Relaxed crystal structures

Sc2Rh3Ga9 (C2/c), relaxed in r2SCAN:
{"group": "C2/c", "cell": {"a": 12.796, "b": 7.379, "c": 10.266, "beta": 114.47}, "sites": [["Sc", "8f", 0.1678, 0.083, 0.2503], ["Rh", "4c", 0.25, 0.25, 0], ["Rh", "8f", 0.0856, 0.2428, 0.5001], ["Ga", "4e", 0, 0.3684, 0.25], ["Ga", "8f", 0.0564, 0.0811, 0.9184], ["Ga", "8f", 0.1063, 0.3117, 0.7487], ["Ga", "8f", 0.1091, 0.4149, 0.0739], ["Ga", "8f", 0.2239, 0.4152, 0.4188]]}

ScGa (Cmcm), relaxed in r2SCAN:
{"group": "Cmcm", "cell": {"a": 4.039, "b": 10.176, "c": 3.876}, "sites": [["Sc", "4c", 0, 0.1381, 0.25], ["Ga", "4c", 0, 0.4198, 0.25]]}

La2ScGa6 (P-6m2), relaxed in r2SCAN:
{"group": "P-6m2", "cell": {"a": 4.248, "c": 12.662}, "sites": [["Sc", "1a", 0, 0, 0], ["La", "2g", 0, 0, 0.3203], ["Ga", "2h", "1/3", "2/3", 0.1195], ["Ga", "2i", "2/3", "1/3", 0.1615], ["Ga", "1d", "1/3", "2/3", 0.5], ["Ga", "1f", "2/3", "1/3", 0.5]]}
